Relaxed structures from a DFT study of Si2H6 adsorbed on amorphous SiO2 with 4.1 Si-CH3 per nm²

They can include metastable forms and reference structures, such as a clean host or a free molecule. Learned potentials proposed many of the starting structures, and made any amorphous part.

A slab (C6H30O54Si31), relaxed in r2SCAN+rVV10 with the first 34 atoms held:
121
Lattice="12.0481 0 0 -0.1842 12.0409 0 0 0 32" pbc="T T F"
H 6.495 8.504 5
H 1.397 2.37 5.221
H 5.891 4.253 5.189
H 11.44 11.547 5.236
O 0.269 11.591 5.618
O 0.771 2.226 5.933
O 8.161 3.645 6.092
H 10.633 4.226 6.212
Si 6.606 3.958 6.436
Si 6.571 8.685 6.449
Si 0.771 0.764 6.654
O 7.192 10.182 6.744
H 2.94 4.14 6.884
Si 9.444 3.98 7.027
O 5.941 2.668 7.147
O 7.549 7.546 7.092
O 5.076 8.57 7.086
O 2.237 0.405 7.21
O 6.488 5.182 7.481
O 9.145 0.083 7.704
O 11.695 0.874 7.784
O 9.067 5.368 7.81
O 3.884 10.753 7.875
O 9.703 2.679 7.951
Si 7.654 6.183 7.968
Si 7.948 10.878 8
Si 3.326 0.06 8.346
Si 10.2 1.178 8.301
Si 4.285 9.267 8.312
O 8.806 9.659 8.647
O 2.967 8.441 8.835
O 6.863 11.426 9.101
O 5.329 9.28 9.562
O 2.308 11.819 9.685
Si 2.995 4.307 8.334
O 2.988 5.9 8.484
O 4.469 1.164 8.659
Si 5.355 2.518 8.666
O 4.363 3.743 8.985
O 1.772 3.633 9.164
O 7.329 6.456 9.527
Si 2.847 7.033 9.597
O 6.511 2.623 9.815
O 10.335 1.088 9.901
Si 9.223 9.484 10.204
O 1.418 6.823 10.341
O 10.703 10.046 10.437
O 11.706 3.277 10.585
O 4.144 7.032 10.586
Si 1.277 3.344 10.681
O 9.042 7.974 10.716
Si 7.106 11.455 10.711
O 9.016 3.142 10.822
Si 10.44 2.335 10.934
Si 4.981 8.4 10.917
Si 7.57 2.407 11.026
Si 7.703 7.088 10.964
Si 2.023 0.322 11.128
O 7.925 0.84 11.063
O 8.204 10.355 11.093
O 1.971 1.956 11.198
O 0.337 11.859 11.355
O 6.423 7.96 11.514
O 1.662 4.6 11.673
Si 11.457 10.61 11.747
O 5.886 11.223 11.745
Si 1.171 6.16 11.809
O 3.969 9.258 11.845
O 8.063 5.989 12.07
O 0.34 9.364 12.188
O 2.792 11.676 12.253
O 10.737 1.771 12.407
O 11.723 6.202 12.449
O 7.052 2.72 12.538
O 1.954 7.205 12.801
Si 3.382 10.313 12.931
O 10.412 11.193 12.86
H 10.402 4.318 13.174
H 4.001 2.524 13.338
H 8.925 3.446 13.292
Si 1.164 8.555 13.324
Si 6.001 11.187 13.405
Si 10.322 0.652 13.503
Si 8.568 5.842 13.624
H 7.109 9.066 13.702
H 8.318 10.338 13.709
O 8.761 0.97 13.85
C 9.48 4.243 13.752
O 6.216 0.666 13.936
Si 7.351 1.808 13.895
O 2.269 9.586 13.863
O 4.567 10.664 13.944
H 1.698 2.848 14.021
Si 11.321 6.656 14.005
O 9.727 6.96 13.996
C 7.317 10.081 14.043
O 0.056 8.052 14.383
Si 3.105 2.771 14.492
H 6.297 5.421 14.451
H 6.73 7.121 14.601
C 7.106 6.102 14.72
H 0.35 0.614 14.786
H 9.74 3.966 14.772
H 11.952 4.404 14.892
C 11.347 0.803 15.019
H 3.456 4.088 15.092
H 7.289 10.088 15.135
C 11.949 5.432 15.246
H 11.27 1.798 15.462
C 7.129 2.75 15.458
H 6.127 3.183 15.482
H 0.93 5.706 15.49
H 2.516 11.861 15.633
H 7.845 3.541 15.651
H 11.04 0.07 15.768
H 7.344 5.959 15.776
Si 3.236 1.109 16.133
H 11.372 5.479 16.172
H 7.186 2.026 16.275
H 4.621 0.909 16.624
H 2.391 1.538 17.282

A slab (C6H30O54Si31), relaxed in r2SCAN+rVV10 with the first 34 atoms held:
121
Lattice="12.0481 0 0 -0.1842 12.0409 0 0 0 32" pbc="T T F"
H 6.495 8.504 5
H 1.397 2.37 5.221
H 5.891 4.253 5.189
H 11.44 11.547 5.236
O 0.269 11.591 5.618
O 0.771 2.226 5.933
O 8.161 3.645 6.092
H 10.633 4.226 6.212
Si 6.606 3.958 6.436
Si 6.571 8.685 6.449
Si 0.771 0.764 6.654
O 7.192 10.182 6.744
H 2.94 4.14 6.884
Si 9.444 3.98 7.027
O 5.941 2.668 7.147
O 7.549 7.546 7.092
O 5.076 8.57 7.086
O 2.237 0.405 7.21
O 6.488 5.182 7.481
O 9.145 0.083 7.704
O 11.695 0.874 7.784
O 9.067 5.368 7.81
O 3.884 10.753 7.875
O 9.703 2.679 7.951
Si 7.654 6.183 7.968
Si 7.948 10.878 8
Si 3.326 0.06 8.346
Si 10.2 1.178 8.301
Si 4.285 9.267 8.312
O 8.806 9.659 8.647
O 2.967 8.441 8.835
O 6.863 11.426 9.101
O 5.329 9.28 9.562
O 2.308 11.819 9.685
Si 2.997 4.309 8.336
O 2.99 5.902 8.485
O 4.469 1.165 8.659
Si 5.357 2.519 8.667
O 4.365 3.744 8.985
O 1.776 3.639 9.172
O 7.323 6.46 9.523
Si 2.848 7.033 9.6
O 6.512 2.625 9.818
O 10.335 1.084 9.901
Si 9.224 9.483 10.203
O 1.421 6.82 10.347
O 10.707 10.039 10.431
O 11.709 3.273 10.584
O 4.144 7.034 10.589
Si 1.279 3.345 10.688
O 9.04 7.972 10.716
Si 7.106 11.454 10.711
O 9.021 3.138 10.821
Si 10.444 2.33 10.934
Si 4.979 8.403 10.919
Si 7.574 2.407 11.027
Si 7.699 7.089 10.96
Si 2.026 0.324 11.128
O 7.923 0.839 11.062
O 8.209 10.357 11.093
O 1.977 1.958 11.205
O 0.338 11.862 11.346
O 6.422 7.963 11.515
O 1.653 4.599 11.688
Si 11.468 10.606 11.736
O 5.888 11.217 11.746
Si 1.167 6.161 11.816
O 3.967 9.258 11.849
O 8.051 5.977 12.055
O 0.362 9.364 12.167
O 2.792 11.676 12.252
O 10.748 1.763 12.404
O 7.066 2.72 12.543
O 11.717 6.21 12.451
O 1.951 7.202 12.81
Si 3.382 10.316 12.935
O 10.428 11.181 12.858
H 10.418 4.333 13.153
H 8.946 3.451 13.271
Si 1.165 8.559 13.32
H 4.098 2.975 13.39
Si 6 11.184 13.408
Si 10.337 0.639 13.498
Si 8.563 5.837 13.607
C 9.498 4.249 13.732
H 7.095 9.057 13.721
H 8.313 10.321 13.704
O 8.775 0.949 13.837
O 6.226 0.665 13.932
Si 7.372 1.796 13.892
O 2.267 9.59 13.867
O 4.566 10.666 13.947
Si 11.292 6.681 13.997
O 9.698 6.983 13.966
C 7.313 10.075 14.048
H 1.779 2.763 14.063
H 6.31 5.353 14.424
O 0.038 8.072 14.367
Si 3.184 2.801 14.546
H 6.684 7.066 14.578
H 9.761 3.968 14.749
C 7.093 6.061 14.702
H 0.363 0.622 14.797
H 0.013 4.472 14.873
C 11.356 0.798 15.018
H 7.295 10.094 15.14
H 3.484 1.516 15.227
C 11.867 5.466 15.274
H 3.232 5.882 15.387
H 11.263 1.793 15.459
C 7.184 2.719 15.469
H 6.183 3.15 15.525
H 7.902 3.509 15.658
H 0.745 5.85 15.704
H 11.047 0.065 15.765
H 7.325 5.923 15.759
Si 3.414 4.571 16.064
H 11.149 5.369 16.091
H 7.26 1.983 16.274
H 4.757 4.564 16.701
H 2.401 4.45 17.144

A slab (C6H30O54Si31), relaxed in r2SCAN+rVV10 with the first 34 atoms held:
121
Lattice="12.0481 0 0 -0.1842 12.0409 0 0 0 32" pbc="T T F"
H 6.495 8.504 5
H 1.397 2.37 5.221
H 5.891 4.253 5.189
H 11.44 11.547 5.236
O 0.269 11.591 5.618
O 0.771 2.226 5.933
O 8.161 3.645 6.092
H 10.633 4.226 6.212
Si 6.606 3.958 6.436
Si 6.571 8.685 6.449
Si 0.771 0.764 6.654
O 7.192 10.182 6.744
H 2.94 4.14 6.884
Si 9.444 3.98 7.027
O 5.941 2.668 7.147
O 7.549 7.546 7.092
O 5.076 8.57 7.086
O 2.237 0.405 7.21
O 6.488 5.182 7.481
O 9.145 0.083 7.704
O 11.695 0.874 7.784
O 9.067 5.368 7.81
O 3.884 10.753 7.875
O 9.703 2.679 7.951
Si 7.654 6.183 7.968
Si 7.948 10.878 8
Si 3.326 0.06 8.346
Si 10.2 1.178 8.301
Si 4.285 9.267 8.312
O 8.806 9.659 8.647
O 2.967 8.441 8.835
O 6.863 11.426 9.101
O 5.329 9.28 9.562
O 2.308 11.819 9.685
Si 2.997 4.309 8.335
O 2.99 5.902 8.484
O 4.469 1.165 8.659
Si 5.357 2.519 8.667
O 4.365 3.744 8.985
O 1.777 3.639 9.172
O 7.323 6.46 9.523
Si 2.848 7.033 9.599
O 6.512 2.626 9.819
O 10.335 1.085 9.901
Si 9.224 9.483 10.203
O 1.421 6.82 10.347
O 10.707 10.039 10.431
O 11.709 3.274 10.584
O 4.144 7.034 10.589
Si 1.279 3.345 10.687
O 9.04 7.972 10.716
Si 7.106 11.454 10.711
O 9.021 3.138 10.821
Si 10.444 2.33 10.934
Si 4.98 8.403 10.919
Si 7.574 2.407 11.027
Si 7.699 7.088 10.96
Si 2.026 0.324 11.128
O 7.923 0.839 11.062
O 8.209 10.357 11.093
O 1.978 1.959 11.205
O 0.338 11.863 11.345
O 6.422 7.963 11.515
O 1.653 4.599 11.687
Si 11.469 10.606 11.736
O 5.888 11.218 11.747
Si 1.167 6.161 11.815
O 3.968 9.258 11.849
O 8.051 5.976 12.055
O 0.363 9.364 12.166
O 2.792 11.676 12.252
O 10.749 1.764 12.404
O 11.717 6.21 12.449
O 7.067 2.719 12.544
O 1.951 7.202 12.81
Si 3.382 10.316 12.935
O 10.429 11.181 12.858
H 10.417 4.332 13.147
H 8.947 3.448 13.273
Si 1.165 8.559 13.319
H 4.096 2.972 13.393
Si 6 11.184 13.408
Si 10.338 0.639 13.498
Si 8.563 5.835 13.606
C 9.5 4.249 13.731
H 7.096 9.058 13.722
H 8.314 10.322 13.705
O 8.776 0.948 13.836
O 6.226 0.665 13.933
Si 7.373 1.795 13.893
O 2.267 9.59 13.867
O 4.566 10.667 13.947
Si 11.293 6.681 13.995
O 9.698 6.982 13.965
C 7.313 10.075 14.049
H 1.776 2.766 14.065
H 6.309 5.354 14.416
O 0.037 8.072 14.366
Si 3.18 2.799 14.549
H 6.686 7.066 14.578
H 9.768 3.969 14.747
C 7.093 6.059 14.7
H 0.365 0.627 14.796
H 0.008 4.47 14.871
C 11.358 0.801 15.017
H 7.295 10.095 15.141
H 3.475 1.511 15.227
C 11.873 5.466 15.27
H 3.242 5.878 15.396
H 11.262 1.795 15.458
C 7.189 2.718 15.47
H 6.194 3.163 15.522
H 7.917 3.498 15.664
H 0.758 5.846 15.687
H 11.051 0.066 15.765
H 7.321 5.916 15.757
Si 3.416 4.565 16.071
H 11.164 5.378 16.095
H 7.251 1.98 16.273
H 4.756 4.549 16.712
H 2.398 4.447 17.147
